Relaxed surfaces of MgZn2Cl6 (Pmmn)

Miller indices refer to the conventional cell with roughly a = 11.2 Å, b = 3.7 Å, c = 10.5 Å. A slab's termination, or an adsorbate's site, needn't be the most stable one. Unless it was free, the lattice is the bulk crystal's, which may come from another functional.

A (001) slab (12 Cl, 2 Mg and 4 Zn atoms), relaxed in r2SCAN+rVV10:
18
Lattice="3.7243 0 0 0 11.1708 0 0 0 22.2971" pbc="T T F"
Cl 0 1.907 7.153
Cl 0 5.585 7.152
Cl 0 9.264 7.153
Mg 0 0 8.539
Zn 0 3.748 8.495
Zn 0 7.423 8.495
Cl 1.862 3.731 9.817
Cl 1.862 7.44 9.817
Cl 1.862 0 9.937
Cl 0 5.585 12.36
Cl 0 1.855 12.48
Cl 0 9.316 12.48
Zn 1.862 1.837 13.802
Mg 1.862 5.585 13.759
Zn 1.862 9.333 13.802
Cl 1.862 0 15.145
Cl 1.862 3.678 15.144
Cl 1.862 7.492 15.144
